Relaxed structures: Pm-3n Nb3Sn(100) on Fm-3m Au(100)

4 cells of Nb3Sn(100) on 13 of Au(100), with [001] along [015]; the film is strained by −0.9% and −0.9% in the plane and +0.9% along its normal. The learned potential PET-MAD placed the film on the substrate, for up to three pairs of terminations. DFT then relaxed up to 6 Å on each side of the interface, with the rest of the substrate held and the rest of the film rigid, and the same atoms of each slab alone.

The interface (78 Au, 60 Nb and 20 Sn atoms), relaxed in r2SCAN+rVV10:
158
Lattice="-8.722 -5.8147 0 5.8147 -8.722 0 0 0 38.4" pbc="T T F"
Au -1.451 -13.089 7.254
Au -4.358 -10.182 7.254
Au -1.451 -10.182 7.254
Au 1.456 -10.182 7.254
Au -7.266 -7.274 7.254
Au -4.358 -7.274 7.254
Au -1.451 -7.274 7.254
Au 1.456 -7.274 7.254
Au 4.364 -7.274 7.254
Au -4.358 -4.367 7.254
Au -1.451 -4.367 7.254
Au 1.456 -4.367 7.254
Au -1.451 -1.46 7.254
Au -2.906 -11.637 9.291
Au 0.001 -11.637 9.291
Au -5.814 -8.729 9.291
Au -2.906 -8.729 9.291
Au 0.001 -8.729 9.291
Au 2.908 -8.729 9.291
Au -5.814 -5.822 9.291
Au -2.906 -5.822 9.291
Au 0.001 -5.822 9.291
Au 2.908 -5.822 9.291
Au -2.906 -2.915 9.291
Au 0.001 -2.915 9.291
Au 0.001 -0.007 9.291
Au -1.447 -13.08 11.359
Au -4.354 -10.173 11.359
Au -1.447 -10.173 11.359
Au 1.46 -10.173 11.359
Au -7.262 -7.265 11.359
Au -4.354 -7.265 11.359
Au -1.447 -7.265 11.359
Au 1.46 -7.265 11.359
Au 4.368 -7.265 11.359
Au -4.354 -4.358 11.359
Au -1.447 -4.358 11.359
Au 1.46 -4.358 11.359
Au -1.447 -1.451 11.359
Au -2.882 -2.86 13.326
Au -2.966 -11.568 13.369
Au -2.804 -8.754 13.378
Au -5.739 -8.706 13.415
Au 0.017 -8.71 13.384
Au 2.877 -8.731 13.41
Au 5.773 -8.675 13.359
Au 2.846 -5.88 13.439
Au -0.022 -5.842 13.437
Au -0.079 -2.989 13.359
Au -0.03 -11.569 13.451
Au -5.761 -5.775 13.472
Au -2.902 -5.804 13.572
Au -7.529 -7.334 15.222
Au -1.694 -12.865 15.386
Au 1.459 -4.32 15.388
Au -4.16 -3.888 15.425
Au -4.438 -10.419 15.509
Au 1.347 -9.81 15.523
Au -4.03 -7.664 15.519
Au 4.232 -7.521 15.499
Au -1.22 -7.331 15.494
Au -1.626 -1.68 15.607
Au -1.307 -4.426 15.789
Au -1.691 -10.142 15.856
Au 1.553 -7.057 16.112
Au -5.679 -5.828 16.462
Au 0.031 -11.816 17.8
Au -0.119 -8.944 17.803
Au -4.533 -11.91 17.86
Au -4.962 -8.972 17.93
Au -3.222 -4.763 17.864
Au 1.175 -1.817 17.892
Au 2.378 -10.631 17.983
Au 4.495 -9.042 18.001
Au -2.718 -7.608 18.021
Au -0.592 -6.07 17.998
Au -2.057 -13.416 18.084
Au 1.663 -4.704 18.08
Nb -2.331 -10.447 18.799
Nb -0.982 -3.289 18.792
Nb 2.03 -7.583 18.879
Nb -5.342 -6.201 19.047
Nb -3.869 -13.034 20.431
Nb -5.277 -10.883 20.44
Nb 0.493 -10.124 20.369
Nb -6.774 -8.677 20.446
Nb -0.926 -7.986 20.406
Nb -2.411 -5.766 20.432
Nb -3.838 -3.632 20.42
Sn -0.921 -12.671 20.478
Sn 3.416 -9.791 20.473
Sn -3.856 -8.33 20.496
Nb -8.194 -6.526 20.464
Sn 0.512 -5.436 20.494
Nb -2.39 -10.503 21.558
Nb 1.981 -7.601 21.584
Nb -0.963 -3.258 21.553
Nb -5.323 -6.154 21.664
Nb -2.025 -13.412 23.043
Nb 2.334 -10.508 23.042
Sn -0.212 -9.059 23.041
Nb 4.493 -9.063 23.046
Nb 1.591 -4.707 23.049
Sn -4.569 -11.96 23.067
Nb 0.138 -11.964 23.058
Nb -4.938 -9.055 23.06
Sn -7.506 -7.618 23.076
Nb -2.762 -7.615 23.058
Nb -0.577 -6.144 23.052
Sn -3.127 -4.697 23.063
Nb -2.392 -10.505 24.389
Nb 1.962 -7.604 24.387
Nb -5.312 -6.152 24.396
Nb -0.957 -3.249 24.393
Nb -3.86 -13.048 25.709
Sn -0.946 -12.693 25.708
Nb -5.304 -10.88 25.709
Nb 0.501 -10.141 25.709
Sn 3.415 -9.786 25.708
Nb -6.767 -8.687 25.709
Sn -3.854 -8.332 25.708
Nb -0.943 -7.973 25.709
Nb -8.211 -6.519 25.709
Nb -2.406 -5.78 25.709
Sn 0.507 -5.425 25.708
Nb -3.85 -3.612 25.709
Nb -2.402 -10.513 27.048
Nb 1.959 -7.605 27.048
Nb -5.309 -6.152 27.048
Nb -0.948 -3.244 27.048
Sn -4.582 -11.968 28.272
Sn -0.221 -9.06 28.272
Sn -7.49 -7.607 28.272
Sn -3.129 -4.699 28.272
Nb -2.038 -13.418 28.406
Nb 0.14 -11.966 28.415
Nb 2.323 -10.511 28.406
Nb -4.945 -9.057 28.406
Nb 4.501 -9.059 28.415
Nb -2.767 -7.606 28.415
Nb -0.584 -6.15 28.406
Nb 1.594 -4.698 28.415
Nb -2.407 -10.512 29.786
Nb 1.954 -7.604 29.786
Nb -5.315 -6.151 29.786
Nb -0.954 -3.243 29.786
Nb -3.911 -12.994 30.833
Nb -5.28 -10.942 30.824
Nb 0.45 -10.086 30.833
Nb -6.819 -8.633 30.833
Nb -0.919 -8.034 30.824
Nb -8.188 -6.581 30.824
Nb -2.458 -5.725 30.833
Nb -3.826 -3.673 30.824
Sn -0.956 -12.696 31.122
Sn 3.405 -9.789 31.122
Sn -3.864 -8.335 31.122
Sn 0.497 -5.428 31.122

The strained slab of Pm-3n Nb3Sn(100) alone (60 Nb and 20 Sn atoms), relaxed in r2SCAN+rVV10:
80
Lattice="-8.722 -5.8147 0 5.8147 -8.722 0 0 0 25.6" pbc="T T F"
Nb -1.603 -9.956 6.742
Nb 1.116 -8.144 6.742
Nb -6.153 -6.69 6.741
Nb -0.149 -2.688 6.741
Sn -0.971 -12.684 7.776
Sn 3.39 -9.777 7.776
Sn -3.878 -8.323 7.776
Sn 0.482 -5.415 7.776
Nb -3.94 -12.956 8.13
Nb -5.272 -10.959 8.127
Nb -2.487 -5.687 8.127
Nb -3.817 -3.692 8.125
Nb 0.514 -10.187 8.291
Nb -6.755 -8.733 8.29
Nb -1.002 -7.914 8.289
Nb -8.269 -6.462 8.288
Nb -2.461 -10.528 9.21
Nb 1.972 -7.572 9.21
Nb -5.296 -6.119 9.211
Nb -1.007 -3.259 9.211
Nb -2.04 -13.393 10.636
Nb 0.099 -11.975 10.637
Nb 2.324 -10.492 10.636
Nb 4.455 -9.063 10.636
Nb -4.944 -9.038 10.636
Nb -2.813 -7.609 10.637
Nb -0.586 -6.125 10.636
Nb 1.552 -4.707 10.637
Sn -4.605 -11.957 10.752
Sn -0.244 -9.05 10.79
Sn -7.513 -7.596 10.79
Sn -3.152 -4.689 10.752
Nb -2.423 -10.504 12.012
Nb 1.937 -7.598 12.012
Nb -5.332 -6.144 12.012
Nb -0.97 -3.236 12.012
Nb -3.882 -13.04 13.348
Sn -0.969 -12.685 13.347
Nb -5.326 -10.873 13.349
Nb 0.479 -10.133 13.348
Sn 3.392 -9.778 13.347
Nb -6.79 -8.679 13.348
Sn -3.876 -8.324 13.347
Nb -0.965 -7.965 13.349
Nb -8.234 -6.511 13.349
Nb -2.429 -5.772 13.348
Sn 0.485 -5.417 13.347
Nb -3.873 -3.604 13.349
Nb -2.425 -10.505 14.687
Nb 1.937 -7.597 14.687
Nb -5.332 -6.144 14.687
Nb -0.971 -3.236 14.687
Sn -4.605 -11.96 15.912
Sn -0.244 -9.053 15.912
Sn -7.512 -7.599 15.912
Sn -3.151 -4.691 15.912
Nb -2.06 -13.41 16.045
Nb 2.301 -10.503 16.045
Nb -4.968 -9.049 16.045
Nb -0.606 -6.142 16.045
Nb 0.118 -11.959 16.054
Nb 4.479 -9.051 16.054
Nb -2.79 -7.598 16.054
Nb 1.571 -4.69 16.054
Nb -2.43 -10.504 17.425
Nb 1.931 -7.596 17.425
Nb -5.337 -6.143 17.425
Nb -0.976 -3.235 17.425
Nb -3.934 -12.986 18.473
Nb -5.303 -10.934 18.463
Nb 0.427 -10.078 18.473
Nb -6.841 -8.625 18.473
Nb -0.942 -8.027 18.463
Nb -8.21 -6.573 18.463
Nb -2.48 -5.717 18.473
Nb -3.849 -3.666 18.463
Sn -0.979 -12.688 18.762
Sn 3.382 -9.781 18.762
Sn -3.886 -8.327 18.762
Sn 0.475 -5.42 18.762

The interface (78 Au, 60 Nb and 20 Sn atoms), relaxed in r2SCAN+rVV10:
158
Lattice="-8.722 -5.8147 0 5.8147 -8.722 0 0 0 38.4" pbc="T T F"
Au -1.451 -13.089 6.968
Au -4.358 -10.182 6.968
Au -1.451 -10.182 6.968
Au 1.456 -10.182 6.968
Au -7.266 -7.274 6.968
Au -4.358 -7.274 6.968
Au -1.451 -7.274 6.968
Au 1.456 -7.274 6.968
Au 4.364 -7.274 6.968
Au -4.358 -4.367 6.968
Au -1.451 -4.367 6.968
Au 1.456 -4.367 6.968
Au -1.451 -1.46 6.968
Au -2.906 -11.637 9.005
Au 0.001 -11.637 9.005
Au -5.814 -8.729 9.005
Au -2.906 -8.729 9.005
Au 0.001 -8.729 9.005
Au 2.908 -8.729 9.005
Au -5.814 -5.822 9.005
Au -2.906 -5.822 9.005
Au 0.001 -5.822 9.005
Au 2.908 -5.822 9.005
Au -2.906 -2.915 9.005
Au 0.001 -2.915 9.005
Au 0.001 -0.007 9.005
Au -1.447 -13.08 11.073
Au -4.354 -10.173 11.073
Au -1.447 -10.173 11.073
Au 1.46 -10.173 11.073
Au -7.262 -7.265 11.073
Au -4.354 -7.265 11.073
Au -1.447 -7.265 11.073
Au 1.46 -7.265 11.073
Au 4.368 -7.265 11.073
Au -4.354 -4.358 11.073
Au -1.447 -4.358 11.073
Au 1.46 -4.358 11.073
Au -1.447 -1.451 11.073
Au 0.023 -11.691 13.096
Au -2.888 -11.634 13.11
Au -2.949 -8.689 13.116
Au 0.056 -8.669 13.09
Au 2.908 -8.732 13.14
Au -2.982 -5.87 13.098
Au -0.003 -5.813 13.076
Au 2.93 -5.809 13.108
Au -2.901 -2.865 13.075
Au 0.039 -2.837 13.144
Au -5.797 -8.67 13.178
Au -5.849 -5.866 13.197
Au -8.699 -5.83 13.175
Au -1.376 -10.101 14.938
Au -1.52 -4.382 14.925
Au 4.34 -7.283 15.021
Au 1.504 -10.257 15.136
Au 1.503 -4.382 15.051
Au -4.275 -10.071 15.222
Au -4.344 -4.43 15.156
Au -1.377 -13.026 15.281
Au -1.583 -7.272 15.264
Au 1.236 -7.147 15.252
Au -7.347 -7.141 15.419
Au -1.436 -1.55 15.386
Au -4.439 -7.246 15.496
Au 2.646 -8.619 17.056
Au -6.148 -8.884 17.246
Au -0.255 -8.939 17.216
Au -2.703 -5.525 17.191
Au -0.16 -3.926 17.179
Au -3.066 -14.019 17.28
Au 0.376 -11.767 17.277
Au -2.387 -11.024 17.259
Au 3.637 -5.947 17.297
Au -5.834 -5.786 17.809
Au -3.393 -8.471 17.977
Au 0.964 -6.355 18.118
Au -1.817 -1.988 18.204
Nb -0.739 -10.653 19.628
Nb 1.498 -9.185 19.588
Nb 3.693 -7.85 19.599
Sn -1.085 -7.716 19.588
Sn -8.227 -6.398 19.633
Nb -1.376 -4.808 19.603
Sn -3.951 -3.366 19.567
Nb -2.829 -12.206 19.667
Sn -5.353 -10.705 19.718
Nb -5.683 -7.814 19.735
Nb -3.607 -6.253 19.708
Nb 0.835 -3.468 19.666
Nb -6.103 -4.856 20.797
Nb -3.208 -9.206 20.86
Nb 1.142 -6.322 20.905
Nb -1.74 -1.981 20.932
Nb -3.193 -13.982 22.216
Nb 1.151 -11.057 22.232
Nb -0.32 -8.843 22.2
Sn 2.601 -8.507 22.242
Nb -3.208 -4.477 22.222
Nb -4.666 -11.782 22.293
Sn -1.758 -11.411 22.261
Nb -6.107 -9.603 22.279
Nb -7.565 -7.411 22.275
Sn -4.657 -7.036 22.303
Nb -1.747 -6.684 22.255
Sn -0.294 -4.144 22.273
Nb -3.204 -9.23 23.581
Nb 1.154 -6.33 23.586
Nb -6.119 -4.86 23.563
Nb -1.761 -1.955 23.591
Nb -2.836 -12.134 24.912
Sn -5.389 -10.683 24.913
Nb -0.673 -10.685 24.914
Nb 1.525 -9.227 24.912
Nb -5.744 -7.773 24.912
Sn -1.028 -7.775 24.913
Nb 3.688 -7.777 24.914
Sn -8.296 -6.322 24.913
Nb -3.58 -6.324 24.914
Nb -1.383 -4.866 24.912
Sn -3.935 -3.414 24.913
Nb 0.781 -3.417 24.914
Nb -3.21 -9.227 26.247
Nb 1.151 -6.32 26.247
Nb -6.117 -4.866 26.247
Nb -1.756 -1.959 26.247
Sn -1.755 -11.411 27.51
Sn 2.606 -8.503 27.51
Sn -4.663 -7.05 27.51
Sn -0.302 -4.142 27.51
Nb -3.207 -13.96 27.617
Nb -4.671 -11.765 27.616
Nb 1.153 -11.052 27.617
Nb -6.115 -9.598 27.617
Nb -0.31 -8.857 27.616
Nb -7.578 -7.404 27.616
Nb -1.754 -6.691 27.617
Nb -3.217 -4.496 27.616
Nb -3.211 -9.231 28.962
Nb 1.15 -6.324 28.962
Nb -6.118 -4.87 28.962
Nb -1.757 -1.963 28.962
Nb -2.782 -12.09 30.146
Nb 1.579 -9.182 30.146
Nb -5.69 -7.729 30.146
Nb -1.329 -4.821 30.146
Nb -0.737 -10.726 30.154
Nb 3.624 -7.819 30.154
Nb -3.645 -6.365 30.154
Nb 0.716 -3.458 30.154
Sn -5.392 -10.681 30.397
Sn -1.031 -7.773 30.397
Sn -8.3 -6.32 30.397
Sn -3.939 -3.412 30.397
Nb -3.215 -9.222 31.422
Nb 1.146 -6.315 31.422
Nb -6.122 -4.861 31.422
Nb -1.761 -1.954 31.422

The strained slab of Pm-3n Nb3Sn(100) alone (60 Nb and 20 Sn atoms), relaxed in r2SCAN+rVV10:
80
Lattice="-8.722 -5.8147 0 5.8147 -8.722 0 0 0 25.6" pbc="T T F"
Sn -5.393 -10.7 6.814
Sn -1.032 -7.792 6.814
Sn -8.3 -6.339 6.814
Sn -3.939 -3.431 6.814
Nb -2.808 -12.127 7.107
Nb -0.707 -10.725 7.11
Nb 1.552 -9.22 7.107
Nb -5.717 -7.767 7.11
Nb 3.654 -7.818 7.11
Nb -3.616 -6.365 7.107
Nb -1.356 -4.86 7.11
Nb 0.745 -3.457 7.107
Nb -3.212 -9.247 8.16
Nb 1.149 -6.34 8.16
Nb -6.119 -4.886 8.16
Nb -1.758 -1.978 8.16
Nb -3.204 -13.982 9.565
Nb -4.672 -11.78 9.564
Nb 1.157 -11.074 9.565
Nb -6.112 -9.62 9.565
Nb -0.311 -8.873 9.564
Nb -7.579 -7.419 9.564
Nb -1.751 -6.713 9.565
Nb -3.218 -4.512 9.564
Sn -1.758 -11.427 9.67
Sn 2.603 -8.52 9.67
Sn -4.665 -7.066 9.67
Sn -0.304 -4.158 9.67
Nb -3.212 -9.247 10.923
Nb 1.149 -6.34 10.923
Nb -6.119 -4.886 10.923
Nb -1.758 -1.979 10.923
Nb -2.84 -12.152 12.25
Sn -5.393 -10.7 12.252
Nb -0.677 -10.703 12.253
Nb 1.521 -9.245 12.25
Nb -5.748 -7.791 12.25
Sn -1.032 -7.793 12.252
Nb 3.684 -7.795 12.253
Sn -8.3 -6.339 12.252
Nb -3.584 -6.341 12.253
Nb -1.387 -4.883 12.25
Sn -3.939 -3.432 12.252
Nb 0.777 -3.434 12.253
Nb -3.214 -9.245 13.586
Nb 1.147 -6.338 13.586
Nb -6.121 -4.884 13.586
Nb -1.76 -1.977 13.586
Sn -1.759 -11.428 14.849
Sn 2.602 -8.521 14.849
Sn -4.667 -7.067 14.849
Sn -0.306 -4.16 14.849
Nb -3.211 -13.977 14.956
Nb -4.675 -11.782 14.954
Nb 1.15 -11.07 14.956
Nb -6.119 -9.616 14.956
Nb -0.314 -8.875 14.954
Nb -7.582 -7.421 14.954
Nb -1.758 -6.709 14.956
Nb -3.221 -4.514 14.954
Nb -3.215 -9.249 16.301
Nb 1.146 -6.341 16.301
Nb -6.122 -4.888 16.301
Nb -1.761 -1.98 16.301
Nb -2.786 -12.107 17.485
Nb -0.741 -10.744 17.492
Nb 1.575 -9.2 17.485
Nb 3.62 -7.837 17.492
Nb -5.694 -7.746 17.485
Nb -3.649 -6.383 17.492
Nb -1.333 -4.839 17.485
Nb 0.712 -3.475 17.492
Sn -5.396 -10.698 17.735
Sn -1.036 -7.791 17.735
Sn -8.304 -6.337 17.735
Sn -3.943 -3.43 17.735
Nb -3.219 -9.24 18.761
Nb 1.142 -6.332 18.761
Nb -6.126 -4.879 18.761
Nb -1.765 -1.972 18.761
